Relaxed structures from a DFT study of C2H6 adsorbed on Al-terminated γ-TiAl(110)

They can include metastable forms and reference structures, such as a clean host or a free molecule. Learned potentials proposed many of the starting structures, and made any amorphous part.

A slab (Al48C2H6Ti36), relaxed in rev-vdW-DF2 with the first 48 atoms held:
92
Lattice="12.1905 0 0 -4.0635 11.2331 0 0 0 25" pbc="T T F"
Al 0 1.404 6
Al 4.064 1.404 6
Al 8.127 1.404 6
Al 0 4.212 6
Al 4.064 4.212 6
Al 8.127 4.212 6
Al 0 7.021 6
Al 4.064 7.021 6
Al 8.127 7.021 6
Al 0 9.829 6
Al 4.064 9.829 6
Al 8.127 9.829 6
Ti 2.032 0 7.404
Ti 6.095 0 7.404
Ti 10.159 0 7.404
Ti 2.032 2.808 7.404
Ti 6.095 2.808 7.404
Ti 10.159 2.808 7.404
Ti -2.032 5.617 7.404
Ti 2.032 5.617 7.404
Ti 6.095 5.617 7.404
Ti -2.032 8.425 7.404
Ti 2.032 8.425 7.404
Ti 6.095 8.425 7.404
Al 0 1.404 8.808
Al 4.064 1.404 8.808
Al 8.127 1.404 8.808
Al 0 4.212 8.808
Al 4.064 4.212 8.808
Al 8.127 4.212 8.808
Al 0 7.021 8.808
Al 4.064 7.021 8.808
Al 8.127 7.021 8.808
Al 0 9.829 8.808
Al 4.064 9.829 8.808
Al 8.127 9.829 8.808
Ti 2.032 0 10.212
Ti 6.095 0 10.212
Ti 10.159 0 10.212
Ti 2.032 2.808 10.212
Ti 6.095 2.808 10.212
Ti 10.159 2.808 10.212
Ti -2.032 5.617 10.212
Ti 2.032 5.617 10.212
Ti 6.095 5.617 10.212
Ti -2.032 8.425 10.212
Ti 2.032 8.425 10.212
Ti 6.095 8.425 10.212
Al 0 1.404 11.636
Al 4.064 1.404 11.636
Al 8.127 1.404 11.636
Al 0 4.212 11.637
Al 4.064 4.213 11.637
Al 8.127 4.212 11.636
Al 0 7.02 11.636
Al 4.063 7.02 11.637
Al 8.128 7.02 11.636
Al 0 9.829 11.636
Al 4.063 9.829 11.635
Al 8.128 9.829 11.634
Ti 2.033 0 13.049
Ti 6.096 0 13.049
Ti 10.159 -0.001 13.046
Ti 2.032 2.808 13.05
Ti 6.096 2.808 13.049
Ti 10.158 2.808 13.05
Ti -2.032 5.616 13.049
Ti 6.096 5.617 13.05
Ti -2.032 8.425 13.049
Ti 2.031 8.424 13.049
Ti 6.096 8.425 13.046
Ti 2.032 5.616 13.05
Al -0.001 1.403 14.37
Al 4.064 1.404 14.37
Al 8.127 1.403 14.369
Al 0 4.212 14.37
Al 4.064 4.213 14.37
Al 8.127 4.212 14.371
Al -0.001 7.02 14.37
Al 4.065 7.022 14.37
Al 8.128 7.021 14.368
Al 0 9.829 14.37
Al 4.064 9.829 14.367
Al 8.128 9.829 14.365
H 6.271 8.563 17.037
H 6.017 11.091 17.026
C 6.548 9.169 17.913
H 7.638 9.324 17.874
C 5.797 10.498 17.928
H 4.708 10.342 17.962
H 6.333 8.573 18.812
H 6.071 11.107 18.802

A slab (Al48C2H6Ti36), relaxed in rev-vdW-DF2 with the first 48 atoms held:
92
Lattice="12.1905 0 0 -4.0635 11.2331 0 0 0 25" pbc="T T F"
Al 0 1.404 6
Al 4.064 1.404 6
Al 8.127 1.404 6
Al 0 4.212 6
Al 4.064 4.212 6
Al 8.127 4.212 6
Al 0 7.021 6
Al 4.064 7.021 6
Al 8.127 7.021 6
Al 0 9.829 6
Al 4.064 9.829 6
Al 8.127 9.829 6
Ti 2.032 0 7.404
Ti 6.095 0 7.404
Ti 10.159 0 7.404
Ti 2.032 2.808 7.404
Ti 6.095 2.808 7.404
Ti 10.159 2.808 7.404
Ti -2.032 5.617 7.404
Ti 2.032 5.617 7.404
Ti 6.095 5.617 7.404
Ti -2.032 8.425 7.404
Ti 2.032 8.425 7.404
Ti 6.095 8.425 7.404
Al 0 1.404 8.808
Al 4.064 1.404 8.808
Al 8.127 1.404 8.808
Al 0 4.212 8.808
Al 4.064 4.212 8.808
Al 8.127 4.212 8.808
Al 0 7.021 8.808
Al 4.064 7.021 8.808
Al 8.127 7.021 8.808
Al 0 9.829 8.808
Al 4.064 9.829 8.808
Al 8.127 9.829 8.808
Ti 2.032 0 10.212
Ti 6.095 0 10.212
Ti 10.159 0 10.212
Ti 2.032 2.808 10.212
Ti 6.095 2.808 10.212
Ti 10.159 2.808 10.212
Ti -2.032 5.617 10.212
Ti 2.032 5.617 10.212
Ti 6.095 5.617 10.212
Ti -2.032 8.425 10.212
Ti 2.032 8.425 10.212
Ti 6.095 8.425 10.212
Al 0 1.404 11.637
Al 4.063 1.404 11.636
Al 8.128 1.404 11.634
Al 0 4.213 11.637
Al 4.063 4.213 11.636
Al 8.128 4.213 11.636
Al 0 7.021 11.637
Al 4.064 7.021 11.636
Al 8.127 7.021 11.637
Al 0 9.829 11.637
Al 4.064 9.829 11.636
Al 8.127 9.829 11.637
Ti 2.032 0 13.05
Ti 6.096 0.001 13.047
Ti 10.158 0.001 13.049
Ti 2.032 2.808 13.049
Ti 6.096 2.808 13.044
Ti 10.158 2.808 13.049
Ti -2.031 5.617 13.049
Ti 2.032 5.617 13.049
Ti 6.095 5.617 13.048
Ti 2.033 8.425 13.05
Ti 6.095 8.425 13.049
Ti -2.032 8.425 13.051
Al -0.001 1.404 14.37
Al 4.066 1.405 14.369
Al 8.127 1.405 14.365
Al 0 4.213 14.37
Al 4.064 4.212 14.368
Al 8.127 4.212 14.367
Al 0.001 7.021 14.37
Al 4.064 7.02 14.371
Al 8.126 7.02 14.37
Al 0.002 9.83 14.371
Al 4.063 9.83 14.37
Al 8.126 9.829 14.37
H 6.172 3.302 16.969
H 6.489 0.793 17.201
H 7.999 1.644 17.593
C 6.954 1.496 17.91
C 6.195 2.82 17.959
H 5.152 2.672 18.277
H 6.661 3.526 18.663
H 6.979 1.006 18.895

A slab (Al48C2H6Ti36), relaxed in rev-vdW-DF2 with the first 48 atoms held:
92
Lattice="12.1905 0 0 -4.0635 11.2331 0 0 0 25" pbc="T T F"
Al 0 1.404 6
Al 4.064 1.404 6
Al 8.127 1.404 6
Al 0 4.212 6
Al 4.064 4.212 6
Al 8.127 4.212 6
Al 0 7.021 6
Al 4.064 7.021 6
Al 8.127 7.021 6
Al 0 9.829 6
Al 4.064 9.829 6
Al 8.127 9.829 6
Ti 2.032 0 7.404
Ti 6.095 0 7.404
Ti 10.159 0 7.404
Ti 2.032 2.808 7.404
Ti 6.095 2.808 7.404
Ti 10.159 2.808 7.404
Ti -2.032 5.617 7.404
Ti 2.032 5.617 7.404
Ti 6.095 5.617 7.404
Ti -2.032 8.425 7.404
Ti 2.032 8.425 7.404
Ti 6.095 8.425 7.404
Al 0 1.404 8.808
Al 4.064 1.404 8.808
Al 8.127 1.404 8.808
Al 0 4.212 8.808
Al 4.064 4.212 8.808
Al 8.127 4.212 8.808
Al 0 7.021 8.808
Al 4.064 7.021 8.808
Al 8.127 7.021 8.808
Al 0 9.829 8.808
Al 4.064 9.829 8.808
Al 8.127 9.829 8.808
Ti 2.032 0 10.212
Ti 6.095 0 10.212
Ti 10.159 0 10.212
Ti 2.032 2.808 10.212
Ti 6.095 2.808 10.212
Ti 10.159 2.808 10.212
Ti -2.032 5.617 10.212
Ti 2.032 5.617 10.212
Ti 6.095 5.617 10.212
Ti -2.032 8.425 10.212
Ti 2.032 8.425 10.212
Ti 6.095 8.425 10.212
Al -0.001 1.404 11.634
Al 4.064 1.404 11.635
Al 8.127 1.404 11.636
Al 0 4.213 11.636
Al 4.064 4.213 11.636
Al 8.127 4.213 11.636
Al 0 7.021 11.637
Al 4.063 7.021 11.637
Al 8.127 7.02 11.636
Al 0 9.829 11.637
Al 4.064 9.829 11.636
Al 8.127 9.828 11.636
Ti 2.031 0 13.046
Ti 6.096 0 13.049
Ti 10.159 0 13.049
Ti 2.032 2.808 13.045
Ti 6.095 2.808 13.049
Ti 10.158 2.808 13.049
Ti -2.031 5.616 13.05
Ti 2.031 5.616 13.05
Ti 6.095 5.616 13.049
Ti -2.032 8.425 13.05
Ti 2.031 8.425 13.05
Ti 6.095 8.424 13.049
Al 0 1.404 14.364
Al 4.063 1.404 14.367
Al 8.127 1.404 14.37
Al 0 4.211 14.37
Al 4.064 4.212 14.368
Al 8.127 4.212 14.37
Al 0 7.02 14.371
Al 4.063 7.02 14.37
Al 8.127 7.02 14.37
Al -0.001 9.83 14.371
Al 4.064 9.829 14.37
Al 8.127 9.829 14.368
H 2.098 2.801 16.973
H 1.788 0.282 17.102
H 0.346 1.115 17.717
C 1.419 0.946 17.9
C 2.193 2.262 17.929
H 3.266 2.092 18.106
H 1.827 2.928 18.724
H 1.508 0.403 18.852

A slab (Al48C2H6Ti36), relaxed in rev-vdW-DF2 with the first 48 atoms held:
92
Lattice="12.1905 0 0 -4.0635 11.2331 0 0 0 25" pbc="T T F"
Al 0 1.404 6
Al 4.064 1.404 6
Al 8.127 1.404 6
Al 0 4.212 6
Al 4.064 4.212 6
Al 8.127 4.212 6
Al 0 7.021 6
Al 4.064 7.021 6
Al 8.127 7.021 6
Al 0 9.829 6
Al 4.064 9.829 6
Al 8.127 9.829 6
Ti 2.032 0 7.404
Ti 6.095 0 7.404
Ti 10.159 0 7.404
Ti 2.032 2.808 7.404
Ti 6.095 2.808 7.404
Ti 10.159 2.808 7.404
Ti -2.032 5.617 7.404
Ti 2.032 5.617 7.404
Ti 6.095 5.617 7.404
Ti -2.032 8.425 7.404
Ti 2.032 8.425 7.404
Ti 6.095 8.425 7.404
Al 0 1.404 8.808
Al 4.064 1.404 8.808
Al 8.127 1.404 8.808
Al 0 4.212 8.808
Al 4.064 4.212 8.808
Al 8.127 4.212 8.808
Al 0 7.021 8.808
Al 4.064 7.021 8.808
Al 8.127 7.021 8.808
Al 0 9.829 8.808
Al 4.064 9.829 8.808
Al 8.127 9.829 8.808
Ti 2.032 0 10.212
Ti 6.095 0 10.212
Ti 10.159 0 10.212
Ti 2.032 2.808 10.212
Ti 6.095 2.808 10.212
Ti 10.159 2.808 10.212
Ti -2.032 5.617 10.212
Ti 2.032 5.617 10.212
Ti 6.095 5.617 10.212
Ti -2.032 8.425 10.212
Ti 2.032 8.425 10.212
Ti 6.095 8.425 10.212
Al 0 1.404 11.636
Al 4.063 1.404 11.636
Al 8.128 1.404 11.635
Al 0 4.213 11.637
Al 4.063 4.212 11.634
Al 8.128 4.213 11.636
Al 0 7.021 11.637
Al 4.063 7.021 11.636
Al 8.127 7.021 11.637
Al 0 9.829 11.637
Al 4.064 9.829 11.636
Al 8.127 9.829 11.637
Ti 2.032 0 13.05
Ti 6.096 0 13.049
Ti 10.159 0 13.049
Ti 2.032 2.808 13.049
Ti 6.095 2.808 13.044
Ti 10.159 2.809 13.049
Ti -2.031 5.617 13.049
Ti 2.033 5.616 13.049
Ti 6.095 5.616 13.047
Ti 2.033 8.425 13.049
Ti 6.095 8.425 13.05
Ti -2.032 8.425 13.05
Al 0 1.404 14.37
Al 4.064 1.405 14.369
Al 8.127 1.405 14.367
Al 0.001 4.212 14.37
Al 4.064 4.212 14.365
Al 8.126 4.212 14.368
Al 0.001 7.021 14.37
Al 4.064 7.02 14.369
Al 8.126 7.019 14.371
Al 0.001 9.829 14.37
Al 4.063 9.83 14.371
Al 8.127 9.829 14.37
H 6.151 2.467 16.969
H 5.806 4.978 17.155
H 4.341 4.113 17.665
C 6.186 2.978 17.945
C 5.401 4.287 17.911
H 7.246 3.152 18.187
H 5.783 2.285 18.698
H 5.431 4.803 18.882

A slab (Al48C2H6Ti36), relaxed in rev-vdW-DF2 with the first 48 atoms held:
92
Lattice="12.1905 0 0 -4.0635 11.2331 0 0 0 25" pbc="T T F"
Al 0 1.404 6
Al 4.064 1.404 6
Al 8.127 1.404 6
Al 0 4.212 6
Al 4.064 4.212 6
Al 8.127 4.212 6
Al 0 7.021 6
Al 4.064 7.021 6
Al 8.127 7.021 6
Al 0 9.829 6
Al 4.064 9.829 6
Al 8.127 9.829 6
Ti 2.032 0 7.404
Ti 6.095 0 7.404
Ti 10.159 0 7.404
Ti 2.032 2.808 7.404
Ti 6.095 2.808 7.404
Ti 10.159 2.808 7.404
Ti -2.032 5.617 7.404
Ti 2.032 5.617 7.404
Ti 6.095 5.617 7.404
Ti -2.032 8.425 7.404
Ti 2.032 8.425 7.404
Ti 6.095 8.425 7.404
Al 0 1.404 8.808
Al 4.064 1.404 8.808
Al 8.127 1.404 8.808
Al 0 4.212 8.808
Al 4.064 4.212 8.808
Al 8.127 4.212 8.808
Al 0 7.021 8.808
Al 4.064 7.021 8.808
Al 8.127 7.021 8.808
Al 0 9.829 8.808
Al 4.064 9.829 8.808
Al 8.127 9.829 8.808
Ti 2.032 0 10.212
Ti 6.095 0 10.212
Ti 10.159 0 10.212
Ti 2.032 2.808 10.212
Ti 6.095 2.808 10.212
Ti 10.159 2.808 10.212
Ti -2.032 5.617 10.212
Ti 2.032 5.617 10.212
Ti 6.095 5.617 10.212
Ti -2.032 8.425 10.212
Ti 2.032 8.425 10.212
Ti 6.095 8.425 10.212
Al 0.001 1.404 11.634
Al 4.063 1.404 11.637
Al 8.126 1.404 11.635
Al 0 4.213 11.636
Al 4.063 4.212 11.637
Al 8.127 4.212 11.636
Al 0 7.02 11.636
Al 4.064 7.02 11.637
Al 8.127 7.02 11.637
Al 0 9.829 11.636
Al 4.063 9.828 11.635
Al 8.128 9.828 11.636
Ti 2.032 0 13.049
Ti 6.095 0 13.049
Ti 10.159 0 13.044
Ti 2.031 2.808 13.05
Ti 6.095 2.808 13.049
Ti 10.159 2.807 13.047
Ti -2.032 5.616 13.05
Ti 2.031 5.616 13.05
Ti 6.096 5.616 13.05
Ti -2.032 8.425 13.049
Ti 2.031 8.424 13.049
Ti 6.095 8.425 13.049
Al -0.001 1.403 14.366
Al 4.063 1.404 14.37
Al 8.128 1.403 14.368
Al -0.001 4.211 14.37
Al 4.063 4.212 14.37
Al 8.128 4.211 14.371
Al 0 7.02 14.37
Al 4.064 7.021 14.37
Al 8.127 7.021 14.371
Al 0 9.829 14.37
Al 4.064 9.829 14.367
Al 8.126 9.829 14.369
H 6.049 10.76 16.98
H 10.407 2.046 17.141
H -0.318 1.214 17.703
C 10.041 0.049 17.947
C 10.803 1.372 17.917
H 8.973 0.206 18.158
H 6.373 10.607 18.72
H 10.737 1.9 18.88
